Relaxed structures from a DFT study of an O vacancy in a stack of amorphous HfO2 between TaN(001) electrodes with 4.8 more O per nm²

They can include metastable forms and reference structures, such as a clean host or a free molecule. Learned potentials proposed many of the starting structures, and made any amorphous part.

A periodic cell (Hf57N65O125Ta65), relaxed in r2SCAN:
312
Lattice="11.2093 0 0 0 11.2093 0 -0.2153 0.2225 28.7962" pbc="T T T"
Ta 3.712 1.131 0.027
Ta 1.123 2.699 0.039
N 5.867 1.323 0.05
Ta 7.905 1.878 0.058
N 3.329 3.232 0.137
Ta 5.556 3.622 0.058
Ta 9.788 4.232 0.088
N 5.138 5.738 0.091
Ta 7.308 6.23 0.116
Ta 2.011 9.737 0.076
N 4.181 10.152 0.092
N 8.388 10.805 0.097
N 0.657 4.851 0.157
N 9.387 6.548 0.246
N 2.381 7.633 0.244
N 6.896 8.304 0.209
N 11.084 9.179 0.166
N 2.919 5.417 1.513
Ta 1.634 0.578 1.946
Ta 10.306 2.334 2.019
Ta 7.664 3.909 2.005
N 0.283 7.033 2.027
N 9.008 8.769 2.038
N 6.278 10.349 1.996
N 3.72 1.245 2.132
N 4.621 7.965 2.086
N 10.608 0.118 2.261
Ta 5.913 1.311 2.295
N 8.137 1.761 2.261
N 1.216 2.77 2.293
Ta 3.257 3.452 2.276
N 5.486 3.551 2.277
Ta 0.925 4.975 2.303
Ta 4.907 5.731 2.348
N 7.116 6.028 2.281
Ta 6.867 8.262 2.338
N 2.097 9.568 2.261
Ta 4.163 10.24 2.258
Ta 8.351 10.785 2.281
N 9.85 4.478 2.367
Ta 9.286 6.653 2.365
Ta 2.482 7.32 2.351
Ta 11.167 9.186 2.371
N 1.685 0.662 4.128
Ta 3.808 0.895 4.247
N 10.17 2.203 4.252
N 7.576 3.991 4.301
Ta 0.315 7.119 4.287
Ta 4.613 7.797 4.309
Ta 6.403 10.598 4.331
Ta 7.29 6.264 4.4
Ta 8.844 8.696 4.375
N 8.636 10.889 4.436
Ta 10.822 0.123 4.507
Ta 7.998 1.797 4.466
Ta 1.089 2.722 4.508
N 3.253 3.084 4.49
Ta 5.351 3.708 4.468
N 0.692 4.938 4.501
Ta 2.906 5.338 4.474
Ta 1.897 9.723 4.458
N 4.178 9.985 4.526
N 5.831 1.555 4.571
Ta 9.769 4.385 4.637
N 9.458 6.554 4.602
N 2.442 7.569 4.553
N 6.681 8.416 4.646
N 5.121 5.794 4.689
N 10.96 9.165 4.668
Ta 1.512 0.626 6.49
N 3.612 0.962 6.464
Ta 10.164 2.447 6.55
N 6.325 10.61 6.525
N 7.98 1.8 6.626
Ta 7.807 4.008 6.579
N 0.355 7.004 6.643
N 4.547 7.961 6.585
N 8.873 8.768 6.629
Ta 8.443 10.787 6.622
N 10.534 0.194 6.717
Ta 3.454 3.119 6.706
N 5.636 3.722 6.666
Ta 0.664 4.762 6.666
N 2.829 5.329 6.675
N 7.204 6.2 6.666
Ta 2.474 7.552 6.744
N 2.087 9.688 6.652
Ta 5.693 1.53 6.785
N 1.2 2.733 6.753
Ta 9.364 6.775 6.812
Ta 6.644 8.369 6.88
Ta 11.102 9.177 6.916
Ta 4.265 10.127 6.861
N 9.822 4.62 6.975
Ta 4.996 5.798 6.979
N 1.613 0.606 8.673
N 10.245 2.354 8.664
Ta 3.814 0.939 8.794
Ta 8.165 2.121 8.752
N 3.126 3.073 8.82
N 7.7 4.134 8.777
N 0.741 4.914 8.799
Ta 6.374 10.388 8.795
N 8.484 10.908 8.76
N 6.011 1.497 8.947
Ta 5.262 3.69 8.883
Ta 7.356 6.217 8.904
Ta 0.253 7.21 8.921
N 2.453 7.448 8.874
Ta 4.589 7.82 8.911
Ta 1.839 9.649 8.908
Ta 10.633 11.264 8.851
Ta 2.919 5.244 8.964
N 9.382 6.707 8.971
N 4.081 9.95 9.035
N 6.999 8.363 9.074
N 10.811 9.219 9.202
Ta 9.895 4.475 9.348
N 5.099 5.766 9.276
Ta 0.998 2.564 9.432
Ta 8.837 8.995 9.916
O 11.095 0.88 10.583
O 8.021 2.229 10.778
O 11.063 3.516 10.822
O 6.17 10.588 10.782
O 4.049 0.809 10.903
O 5.171 3.452 10.888
O 2.747 5.011 10.919
O 7.195 5.881 10.908
O 2.114 9.645 10.94
O 0.649 7.097 10.995
O 1.918 2.228 11.11
O 9.722 5.324 11.121
O 4.649 7.865 11.052
Hf 6.077 1.396 11.211
O 9.039 10.362 11.251
Hf 5.284 5.929 11.547
Hf 4.19 9.899 11.504
O 8.559 8.027 11.573
Hf 0.682 5.215 11.938
Hf 3.457 3.05 12.237
Hf 0.751 0.897 12.368
Hf 8.601 6.202 12.535
Hf 1.243 8.475 12.485
Hf 8.786 2.554 12.645
O 0.158 10.211 12.76
O 7.472 1.072 12.887
O 5.135 2.096 13.008
O 4.382 4.85 13.048
Hf 9.303 9.552 13.024
O 7.807 4.275 13.055
O 6.495 6.657 13.116
O 5.223 10.479 13.115
O 1.877 4.038 13.195
O 10.4 7.859 13.234
O 3.047 9.132 13.249
O 2.494 1.304 13.359
O 10.53 1.844 13.357
O 1.617 6.566 13.361
O 10.524 5.298 13.505
Hf 5.916 0.673 14.171
O 7.654 9.044 14.236
Hf 2.981 5.228 14.52
O 4.2 7.012 14.673
O 9.51 10.784 14.691
O 8.558 2.64 14.792
Hf 6.22 7.627 14.821
O 8.54 6.227 14.855
Hf 11.041 6.72 14.882
O 1.129 8.538 14.923
O 3.368 3.234 15.135
Hf 7.44 4.347 15.086
O 0.625 0.531 15.331
Hf 3.204 8.633 15.299
Hf 2.518 1.263 15.354
O 4.434 0.735 15.603
Hf 9.97 1.475 15.624
O 5.096 9.285 15.72
O 7.006 0.175 15.827
O 1.549 6.031 15.856
O 9.936 8.326 15.877
O 6.191 3.114 16.101
O 6.272 5.919 16.066
Hf 8.284 9.807 16.116
Hf 0.266 9.863 16.163
O 11.068 2.99 16.386
O 2.482 10.34 16.497
O 7.235 8.102 16.649
O 3.719 5.176 16.796
O 8.404 4.427 16.935
Hf 8.595 6.599 16.919
Hf 4.327 3.272 16.98
O 10.535 5.879 16.985
Hf 5.393 10.809 17.104
O 9.835 10.811 17.108
O 2.635 2.09 17.218
O 3.381 7.687 17.237
O 8.955 1.854 17.566
Hf 10.284 4.014 17.822
Hf 2.021 6.249 17.835
Hf 5.175 6.448 17.846
O 5.354 1.601 17.919
O 0.716 8.996 17.942
O 7.105 10.192 17.98
Hf 7.205 2.732 18.087
O 0.794 0.59 18.15
O 9.28 7.972 18.309
O 5.693 4.344 18.476
O 1.276 4.429 18.693
O 7.33 6.38 18.692
Hf 2.195 10.358 18.707
Hf 1.695 2.345 18.93
O 4.358 10.592 18.867
Hf 10.127 0.431 18.994
O 10.85 2.493 19.205
O 3.671 5.98 19.181
O 5.491 8.103 19.16
Hf 7.508 8.601 19.207
O 3.634 3.096 19.253
O 8.434 3.728 19.404
O 0.859 6.928 19.509
Hf 10.709 8.483 19.627
O 6.849 1.476 19.793
O 9.094 10.023 19.765
Hf 4.701 1.332 19.91
O 2.625 0.86 20.003
O 0.443 10.306 20.087
O 10.257 5.052 20.179
O 2.671 9.099 20.221
Hf 4.502 4.553 20.366
Hf 8.113 5.503 20.416
O 9.299 1.254 20.745
O 8.577 7.45 20.722
Hf 4.64 9.134 20.805
Hf 9.963 3.113 20.946
Hf 1.083 5.53 20.996
O 6.911 9.389 21.12
Hf 7.552 0.278 21.343
O 6.309 5.016 21.28
O 5.245 11.258 21.424
O 4.929 2.775 21.455
O 0.679 3.045 21.586
O 2.98 4.982 21.618
O 4.626 7.44 21.793
O 10.828 8.511 21.776
Hf 1.461 9.693 21.907
O 8.547 4.121 22.11
O 1.807 7.236 22.116
O 3.388 9.997 22.44
Hf 8.508 8.552 22.497
O 0.508 0.222 22.665
O 7.21 1.657 22.693
O 0.029 5.402 22.664
O 8.928 10.531 22.651
Hf 6.304 3.506 22.853
Hf 3.632 6.428 23.14
O 9.256 6.787 23.122
Hf 4.382 0.25 23.409
Hf 1.063 2.279 23.459
Hf 0.172 7.337 23.509
O 4.768 4.715 23.816
Hf 9.402 4.834 23.853
O 2.805 1.381 24.027
O 1.207 9.179 24.005
O 6.203 10.801 23.994
O 7.284 8.278 24.094
Hf 10.411 10.758 24.1
O 5.282 2.118 24.297
O 2.074 3.811 24.34
O 9.896 8.807 24.343
O 10.661 3.264 24.374
O 7.576 3.349 24.538
O 4.434 7.927 24.49
O 2.017 6.666 24.567
O 9.1 0.954 24.715
O 7.871 5.673 24.796
Hf 7.127 1.281 24.993
O 0.502 1.005 25.098
O 10.589 6.124 25.075
O 3.731 10.393 25.103
Hf 6.006 9.286 25.338
Hf 3.922 3.412 25.367
Hf 8.706 7.435 25.489
Hf 2.756 8.384 25.51
Hf 0.969 4.893 25.75
Hf 2.248 0.394 26.002
Hf 10.062 2.144 26.279
Hf 7.411 4.424 26.379
O 2.875 4.766 26.523
O 7.835 9.031 26.504
O 6.32 11.17 26.498
O 3.522 1.757 26.667
O 7.859 2.18 26.744
O 5.422 3.851 26.709
O 9.471 4.263 26.665
O 0.666 3.153 26.777
O 1.875 9.757 26.805
O 7.315 6.455 26.94
O 10.22 11.388 26.896
O 1.045 6.578 27.03
O 3.527 7.263 27.017
O 10.001 7.978 27.039
O 5.156 9.052 27.127
N 1.46 0.849 28.26
Ta 2.653 5.872 28.252
Ta 8.722 8.97 28.361
Ta 6.068 10.551 28.367
N 9.898 2.343 28.563
N 7.438 4.284 28.574
Ta -0.037 7.296 28.569
Ta 4.387 8.068 28.701
Ta 10.584 0.311 28.781

A periodic cell (Hf57N65O125Ta65), relaxed in r2SCAN:
312
Lattice="11.2093 0 0 0 11.2093 0 -0.2153 0.2225 28.7962" pbc="T T T"
Ta 3.587 1.096 0.013
Ta 1.185 2.632 0.021
Ta 2.037 9.795 0.049
N 5.884 1.313 0.094
Ta 7.933 1.874 0.06
N 3.353 3.218 0.131
Ta 5.575 3.623 0.068
Ta 9.832 4.23 0.088
N 5.144 5.736 0.105
Ta 7.312 6.246 0.112
N 4.198 10.167 0.115
N 8.371 10.806 0.107
N 0.68 4.837 0.17
N 2.391 7.642 0.245
N 6.892 8.325 0.219
N 11.101 9.195 0.169
N 9.399 6.562 0.256
N 2.929 5.411 1.516
Ta 1.653 0.594 2.047
Ta 10.302 2.346 2.024
Ta 7.659 3.897 2.018
N 0.291 7.041 2.027
N 9.025 8.762 2.05
N 3.789 1.24 2.143
N 4.629 7.961 2.089
N 6.27 10.368 2.061
N 8.181 1.733 2.228
N 10.62 0.119 2.263
Ta 5.969 1.346 2.33
N 1.206 2.796 2.314
Ta 3.255 3.435 2.268
N 5.484 3.559 2.279
Ta 0.934 4.989 2.299
N 7.127 6.035 2.274
Ta 2.49 7.325 2.348
Ta 6.867 8.28 2.34
N 2.097 9.551 2.262
Ta 4.138 10.232 2.285
Ta 8.369 10.759 2.271
N 9.846 4.488 2.366
Ta 4.909 5.73 2.355
Ta 9.296 6.663 2.373
Ta 11.186 9.183 2.371
N 1.698 0.67 4.215
Ta 3.809 0.881 4.265
N 10.143 2.198 4.265
N 7.585 3.997 4.312
Ta 0.312 7.118 4.298
Ta 4.614 7.797 4.319
Ta 7.932 1.791 4.389
Ta 7.28 6.263 4.398
Ta 8.836 8.706 4.371
Ta 6.378 10.61 4.364
N 8.62 10.902 4.432
Ta 10.81 0.135 4.521
Ta 1.077 2.71 4.536
N 3.264 3.096 4.503
Ta 5.365 3.713 4.462
N 0.7 4.928 4.5
Ta 2.897 5.341 4.47
Ta 1.893 9.728 4.469
N 5.788 1.559 4.606
Ta 9.786 4.383 4.639
N 9.448 6.559 4.611
N 2.436 7.581 4.558
N 4.172 9.976 4.553
N 5.113 5.79 4.698
N 6.684 8.426 4.651
N 10.953 9.176 4.665
Ta 1.502 0.638 6.519
N 3.605 0.976 6.491
N 7.984 1.799 6.594
Ta 10.172 2.464 6.552
Ta 7.805 4.001 6.596
N 4.562 7.971 6.591
N 8.862 8.777 6.634
N 6.321 10.616 6.55
Ta 8.446 10.795 6.622
N 10.528 0.208 6.723
Ta 3.442 3.135 6.729
N 5.627 3.724 6.661
Ta 0.649 4.791 6.684
N 2.824 5.325 6.676
N 7.195 6.208 6.661
N 0.352 7.017 6.653
N 2.074 9.673 6.665
Ta 5.693 1.536 6.798
N 1.195 2.755 6.782
Ta 9.342 6.79 6.814
Ta 2.517 7.517 6.754
Ta 6.638 8.376 6.886
Ta 11.089 9.185 6.918
Ta 4.25 10.138 6.868
N 9.809 4.63 6.971
Ta 5 5.801 6.982
N 1.611 0.6 8.7
N 10.227 2.361 8.669
Ta 3.815 0.944 8.812
Ta 8.148 2.13 8.753
N 3.108 3.069 8.842
N 7.689 4.144 8.788
N 0.724 4.942 8.807
Ta 6.368 10.397 8.806
N 8.475 10.918 8.761
Ta 5.254 3.693 8.893
Ta 7.343 6.214 8.905
Ta 0.252 7.223 8.933
N 2.442 7.45 8.882
Ta 4.581 7.836 8.917
Ta 1.83 9.651 8.918
Ta 10.612 11.268 8.854
N 6.009 1.504 8.962
Ta 2.899 5.237 8.976
N 9.377 6.71 8.967
N 4.075 9.958 9.047
N 6.986 8.367 9.077
N 10.799 9.226 9.204
N 5.077 5.774 9.278
Ta 0.989 2.544 9.444
Ta 9.889 4.479 9.356
Ta 8.826 8.988 9.919
O 11.085 0.889 10.588
O 8.02 2.238 10.78
O 11.056 3.52 10.824
O 6.168 10.594 10.791
O 4.047 0.815 10.919
O 5.162 3.458 10.896
O 2.725 5.016 10.923
O 7.186 5.886 10.91
O 2.107 9.649 10.947
O 0.64 7.104 10.999
O 1.909 2.226 11.126
O 9.715 5.329 11.124
O 4.642 7.873 11.057
Hf 6.078 1.403 11.222
O 9.035 10.36 11.247
Hf 4.186 9.905 11.517
Hf 5.279 5.934 11.552
O 8.552 8.026 11.573
Hf 0.679 5.216 11.943
Hf 3.452 3.045 12.254
Hf 0.749 0.894 12.376
Hf 8.595 6.202 12.541
Hf 1.238 8.476 12.494
Hf 8.789 2.558 12.646
O 0.149 10.208 12.76
O 7.474 1.075 12.887
O 5.139 2.104 13.017
O 4.372 4.853 13.046
Hf 9.297 9.553 13.024
O 7.803 4.276 13.055
O 6.49 6.659 13.116
O 5.223 10.487 13.123
O 1.87 4.038 13.202
O 10.39 7.857 13.235
O 3.045 9.135 13.252
O 2.494 1.297 13.363
O 10.53 1.846 13.359
O 1.612 6.567 13.361
O 10.517 5.296 13.509
Hf 5.919 0.68 14.18
O 7.651 9.042 14.236
Hf 2.98 5.226 14.527
O 4.199 7.01 14.671
O 9.503 10.785 14.689
O 8.557 2.639 14.79
Hf 6.218 7.625 14.824
O 8.53 6.228 14.854
Hf 11.037 6.719 14.883
O 1.126 8.54 14.916
O 3.372 3.227 15.127
Hf 7.437 4.345 15.088
O 0.622 0.524 15.325
Hf 3.202 8.628 15.303
Hf 2.516 1.253 15.358
O 4.434 0.729 15.606
Hf 9.968 1.472 15.624
O 5.095 9.28 15.723
O 7.007 0.174 15.831
O 1.548 6.038 15.854
O 9.935 8.326 15.877
O 6.19 3.106 16.096
O 6.267 5.915 16.064
Hf 8.283 9.804 16.117
Hf 0.264 9.86 16.164
O 11.069 2.986 16.381
O 2.48 10.339 16.493
O 7.236 8.098 16.649
O 3.715 5.171 16.787
O 8.402 4.425 16.933
Hf 8.593 6.594 16.92
Hf 4.326 3.269 16.976
O 10.533 5.875 16.975
Hf 5.394 10.803 17.107
O 9.834 10.807 17.107
O 2.632 2.091 17.213
O 3.38 7.683 17.235
O 8.954 1.852 17.559
Hf 10.286 4.009 17.818
Hf 2.016 6.246 17.836
Hf 5.171 6.444 17.843
O 5.35 1.598 17.917
O 0.718 8.986 17.937
O 7.107 10.187 17.98
O 0.794 0.585 18.142
Hf 7.205 2.725 18.085
O 9.282 7.959 18.312
O 5.689 4.341 18.469
O 1.269 4.422 18.674
O 7.329 6.374 18.689
Hf 2.195 10.353 18.704
Hf 1.691 2.341 18.927
O 4.357 10.586 18.865
Hf 10.13 0.421 18.997
O 10.847 2.486 19.2
O 3.63 3.093 19.248
O 3.665 5.973 19.174
O 5.491 8.096 19.15
Hf 7.508 8.594 19.206
O 8.431 3.721 19.403
O 0.858 6.919 19.507
Hf 10.712 8.478 19.627
O 6.849 1.47 19.786
O 9.098 10.013 19.761
Hf 4.699 1.33 19.909
O 2.623 0.854 19.998
O 0.443 10.303 20.077
O 10.256 5.048 20.173
O 2.667 9.089 20.212
Hf 4.502 4.549 20.361
Hf 8.113 5.499 20.413
O 9.296 1.248 20.739
O 8.574 7.445 20.725
Hf 4.638 9.122 20.801
Hf 9.958 3.109 20.941
Hf 1.083 5.524 21
O 6.907 9.382 21.116
Hf 7.543 0.278 21.343
O 6.31 5.014 21.273
O 4.934 2.775 21.444
O 5.253 11.255 21.418
O 0.678 3.051 21.572
O 2.978 4.967 21.613
O 4.628 7.421 21.778
O 10.836 8.509 21.772
Hf 1.467 9.693 21.905
O 8.552 4.126 22.109
O 1.81 7.222 22.112
O 3.403 9.978 22.424
Hf 8.501 8.551 22.495
O 0.499 0.211 22.641
O 8.922 10.53 22.639
O 7.215 1.667 22.685
O 0.027 5.402 22.665
Hf 6.298 3.51 22.851
Hf 3.644 6.41 23.136
O 9.258 6.794 23.127
Hf 4.4 0.234 23.404
Hf 1.076 2.278 23.442
Hf 0.178 7.34 23.507
O 4.779 4.712 23.809
Hf 9.41 4.838 23.851
O 2.796 1.332 23.96
O 1.23 9.173 23.999
O 6.244 10.808 23.99
O 7.281 8.281 24.095
Hf 10.4 10.769 24.081
O 5.28 2.115 24.289
O 2.099 3.784 24.346
O 9.902 8.815 24.338
O 10.68 3.285 24.376
O 7.572 3.357 24.54
O 4.457 7.885 24.484
O 2.025 6.649 24.561
O 9.102 0.97 24.7
O 7.888 5.676 24.81
Hf 7.134 1.293 24.987
O 0.482 1.016 25.06
O 10.596 6.132 25.075
O 3.811 10.345 25.078
Hf 5.981 9.292 25.327
Hf 3.938 3.398 25.398
Hf 8.709 7.446 25.483
Hf 2.777 8.364 25.499
Hf 0.975 4.889 25.734
Hf 2.227 0.372 25.954
Hf 10.087 2.134 26.28
Hf 7.434 4.422 26.388
O 2.877 4.764 26.53
O 7.828 9.039 26.503
O 6.313 11.192 26.502
O 3.54 1.735 26.618
O 7.874 2.183 26.748
O 5.441 3.853 26.725
O 9.487 4.262 26.674
O 0.674 3.173 26.781
O 1.908 9.717 26.783
O 7.315 6.456 26.948
O 10.199 11.388 26.898
O 1.044 6.573 27.036
O 3.542 7.248 27.022
O 10.002 7.99 27.038
O 5.151 9.063 27.132
N 1.464 0.818 27.918
Ta 2.644 5.864 28.253
Ta 8.709 8.984 28.345
Ta 6.067 10.609 28.355
N 9.929 2.344 28.576
N 7.474 4.286 28.594
Ta -0.023 7.33 28.565
Ta 4.392 8.067 28.692
Ta 10.665 0.337 28.775

A periodic cell (Hf57N65O125Ta65, net moment 1 μB), relaxed in r2SCAN:
312
Lattice="11.2093 0 0 0 11.2093 0 -0.2153 0.2225 28.7962" pbc="T T T"
Ta 10.795 0.092 -0.001
Ta 3.676 1.121 0.014
N 5.855 1.318 0.047
Ta 7.899 1.878 0.059
Ta 1.116 2.725 0.075
N 3.319 3.23 0.138
Ta 5.545 3.616 0.054
Ta 9.764 4.239 0.107
N 5.13 5.74 0.088
Ta 7.294 6.244 0.092
Ta 2.014 9.747 0.058
N 4.178 10.155 0.091
N 8.377 10.8 0.093
N 0.644 4.857 0.19
N 2.366 7.63 0.233
N 6.88 8.316 0.199
N 11.081 9.184 0.169
N 9.377 6.556 0.251
N 2.914 5.417 1.51
Ta 1.647 0.555 1.979
Ta 10.304 2.346 2.049
Ta 7.664 3.903 2.015
N 0.276 7.033 2.038
N 6.268 10.356 2.013
N 3.732 1.246 2.119
N 4.612 7.965 2.075
N 9.003 8.767 2.052
N 10.612 0.12 2.273
Ta 5.924 1.325 2.301
N 8.146 1.751 2.258
N 1.215 2.759 2.32
Ta 3.25 3.453 2.278
N 5.479 3.555 2.276
Ta 0.919 4.98 2.318
Ta 4.904 5.733 2.344
N 7.113 6.03 2.261
Ta 2.477 7.319 2.346
Ta 6.854 8.266 2.334
N 2.092 9.549 2.254
Ta 4.149 10.236 2.258
Ta 8.348 10.774 2.275
N 9.847 4.485 2.393
Ta 9.278 6.657 2.372
Ta 11.165 9.183 2.38
N 1.69 0.662 4.179
Ta 3.814 0.895 4.244
N 10.149 2.194 4.274
N 7.571 3.993 4.305
Ta 0.307 7.12 4.299
Ta 4.61 7.797 4.306
Ta 6.387 10.602 4.34
Ta 7.965 1.792 4.445
Ta 7.281 6.261 4.395
Ta 8.835 8.693 4.377
N 8.624 10.89 4.431
Ta 10.813 0.122 4.52
Ta 1.076 2.72 4.531
N 3.246 3.087 4.497
Ta 5.346 3.711 4.47
N 0.688 4.939 4.514
Ta 2.901 5.34 4.477
Ta 1.882 9.716 4.453
N 4.167 9.983 4.524
N 5.814 1.559 4.58
Ta 9.765 4.385 4.643
N 9.451 6.552 4.608
N 2.44 7.571 4.551
N 6.676 8.419 4.643
N 5.114 5.794 4.688
N 10.946 9.165 4.672
Ta 1.499 0.632 6.507
N 3.606 0.962 6.468
N 6.319 10.608 6.53
N 7.976 1.798 6.621
Ta 10.159 2.451 6.563
Ta 7.805 4.005 6.582
N 0.346 7.008 6.65
N 4.54 7.956 6.585
N 8.867 8.768 6.635
N 2.078 9.69 6.645
Ta 8.438 10.785 6.617
N 10.525 0.197 6.733
Ta 3.447 3.121 6.716
N 5.632 3.716 6.667
Ta 0.667 4.765 6.681
N 2.827 5.332 6.679
N 7.198 6.199 6.662
Ta 2.469 7.552 6.746
Ta 5.689 1.527 6.792
N 1.194 2.735 6.779
Ta 9.353 6.777 6.814
Ta 6.634 8.368 6.879
Ta 11.098 9.182 6.921
Ta 4.254 10.123 6.858
N 9.82 4.621 6.981
Ta 4.994 5.79 6.978
N 1.611 0.593 8.69
N 10.233 2.355 8.678
Ta 3.812 0.93 8.801
Ta 8.15 2.117 8.764
N 3.116 3.069 8.83
N 7.696 4.13 8.779
N 0.732 4.936 8.807
Ta 6.368 10.387 8.799
N 8.475 10.905 8.756
Ta 5.255 3.683 8.892
Ta 7.337 6.208 8.908
Ta 0.25 7.213 8.935
N 2.449 7.441 8.872
Ta 4.589 7.819 8.913
Ta 1.838 9.644 8.911
Ta 10.611 11.263 8.869
N 6.003 1.492 8.954
Ta 2.904 5.242 8.978
N 9.37 6.711 8.973
N 4.077 9.944 9.032
N 6.986 8.358 9.072
N 10.808 9.221 9.199
N 5.085 5.76 9.271
Ta 0.998 2.539 9.448
Ta 9.895 4.476 9.358
Ta 8.833 8.959 9.912
O 11.105 0.888 10.591
O 8.007 2.218 10.78
O 11.073 3.524 10.822
O 6.17 10.575 10.781
O 4.043 0.79 10.904
O 5.156 3.449 10.893
O 2.754 5.028 10.925
O 7.176 5.872 10.906
O 2.112 9.633 10.937
O 0.641 7.097 10.996
O 4.643 7.859 11.047
O 1.924 2.226 11.126
O 9.707 5.317 11.126
Hf 6.062 1.381 11.229
O 9.057 10.341 11.23
Hf 4.183 9.89 11.513
Hf 5.265 5.917 11.556
O 8.545 8.013 11.568
Hf 0.669 5.219 11.957
Hf 3.446 3.052 12.272
Hf 0.752 0.905 12.396
Hf 8.58 6.193 12.545
Hf 1.241 8.478 12.495
Hf 8.767 2.544 12.657
O 0.16 10.217 12.761
O 7.455 1.057 12.882
O 5.133 2.113 13.016
Hf 9.298 9.552 13.021
O 7.794 4.27 13.053
O 4.372 4.847 13.065
O 6.478 6.651 13.109
O 5.212 10.514 13.107
O 1.865 4.045 13.205
O 10.397 7.863 13.225
O 3.055 9.125 13.242
O 2.484 1.318 13.393
O 10.52 1.856 13.355
O 1.607 6.567 13.364
O 10.508 5.304 13.51
Hf 5.899 0.691 14.191
O 7.65 9.034 14.224
Hf 2.975 5.233 14.545
O 4.194 7.011 14.673
O 9.488 10.791 14.671
O 8.525 2.621 14.786
O 8.51 6.233 14.845
Hf 6.218 7.624 14.82
Hf 11.034 6.729 14.886
O 1.132 8.547 14.904
Hf 7.417 4.338 15.09
O 3.345 3.237 15.155
O 0.607 0.527 15.332
Hf 3.205 8.632 15.308
Hf 2.492 1.274 15.406
O 4.417 0.738 15.616
Hf 9.95 1.47 15.629
O 5.095 9.292 15.706
O 7.006 0.171 15.823
O 1.542 6.055 15.862
O 9.941 8.334 15.853
O 6.163 3.112 16.092
O 6.262 5.918 16.067
Hf 8.285 9.801 16.11
Hf 0.268 9.856 16.162
O 11.04 2.995 16.36
O 2.471 10.345 16.495
O 7.23 8.101 16.637
O 3.71 5.184 16.792
O 8.395 4.415 16.917
Hf 8.579 6.588 16.917
Hf 4.304 3.274 17.004
O 10.515 5.877 16.975
Hf 5.398 10.809 17.105
O 9.84 10.809 17.093
O 3.39 7.695 17.236
O 2.618 2.1 17.268
O 8.946 1.842 17.558
Hf 10.285 4.001 17.826
Hf 2.017 6.26 17.845
Hf 5.176 6.447 17.848
O 5.356 1.601 17.917
O 0.726 8.973 17.929
O 7.111 10.189 17.974
Hf 7.208 2.741 18.085
O 0.804 0.595 18.183
O 9.281 7.992 18.272
O 5.686 4.351 18.465
O 1.271 4.434 18.665
O 7.338 6.382 18.687
Hf 2.198 10.352 18.704
O 4.364 10.589 18.857
Hf 10.124 0.431 18.984
Hf 1.683 2.349 19.041
O 10.839 2.485 19.194
O 3.667 5.977 19.183
O 5.498 8.1 19.151
Hf 7.517 8.594 19.2
O 3.645 3.093 19.274
O 8.435 3.748 19.376
O 0.856 6.907 19.514
Hf 10.705 8.461 19.624
O 6.854 1.492 19.788
O 9.097 10.022 19.765
Hf 4.708 1.33 19.898
O 2.648 0.827 20.032
O 0.452 10.273 20.073
O 10.273 5.035 20.216
O 2.686 9.08 20.206
Hf 4.525 4.555 20.366
Hf 8.152 5.479 20.416
O 9.3 1.255 20.715
O 8.638 7.453 20.684
Hf 4.653 9.13 20.797
Hf 10.045 3.081 21.013
Hf 1.109 5.457 20.97
O 6.933 9.372 21.117
Hf 7.568 0.279 21.32
O 0.942 3.114 21.333
O 6.316 5.025 21.273
O 5.277 11.248 21.399
O 4.948 2.768 21.462
O 3.04 4.999 21.637
O 4.648 7.448 21.801
O 10.846 8.515 21.78
Hf 1.483 9.693 21.886
O 8.517 4.125 22.087
O 1.819 7.201 22.111
O 3.417 9.991 22.416
Hf 8.545 8.546 22.467
O 0.533 0.209 22.616
O 8.932 10.538 22.633
O 7.209 1.645 22.693
O 0.071 5.321 22.668
Hf 6.33 3.509 22.833
Hf 3.636 6.425 23.121
O 9.295 6.771 23.083
Hf 4.406 0.277 23.348
Hf 0.998 2.353 23.353
Hf 0.204 7.323 23.489
O 4.797 4.72 23.832
Hf 9.437 4.803 23.797
O 2.759 1.334 23.91
O 1.244 9.172 23.996
O 6.216 10.798 23.988
Hf 10.417 10.79 24.04
O 7.319 8.268 24.077
O 5.275 2.114 24.306
O 2.101 3.793 24.313
O 9.922 8.819 24.319
O 7.592 3.342 24.535
O 4.462 7.94 24.497
O 10.764 3.409 24.568
O 2.038 6.672 24.573
O 9.112 0.969 24.726
O 7.936 5.657 24.796
O 0.485 1.053 25.038
Hf 7.137 1.28 24.981
O 3.754 10.409 25.048
O 10.602 6.14 25.057
Hf 3.94 3.446 25.349
Hf 6.021 9.272 25.307
Hf 8.749 7.43 25.457
Hf 2.775 8.405 25.486
Hf 0.949 4.852 25.713
Hf 2.273 0.404 25.841
Hf 10.081 2.169 26.292
Hf 7.431 4.422 26.369
O 2.869 4.755 26.52
O 7.851 9.022 26.498
O 6.328 11.171 26.494
O 3.461 1.748 26.641
O 5.429 3.85 26.719
O 9.47 4.288 26.746
O 7.868 2.19 26.75
O 0.682 3.152 26.844
O 1.895 9.817 26.776
O 10.263 0.215 26.913
O 7.302 6.454 26.928
O 1.021 6.531 27.042
O 3.507 7.266 27.013
O 10.01 7.972 27.038
O 5.145 9.061 27.103
Ta 2.638 5.862 28.239
Ta 8.713 8.962 28.344
Ta 6.057 10.565 28.343
N 1.411 0.878 28.41
N 9.888 2.347 28.599
N 7.414 4.289 28.584
Ta -0.034 7.291 28.565
Ta 4.38 8.071 28.679
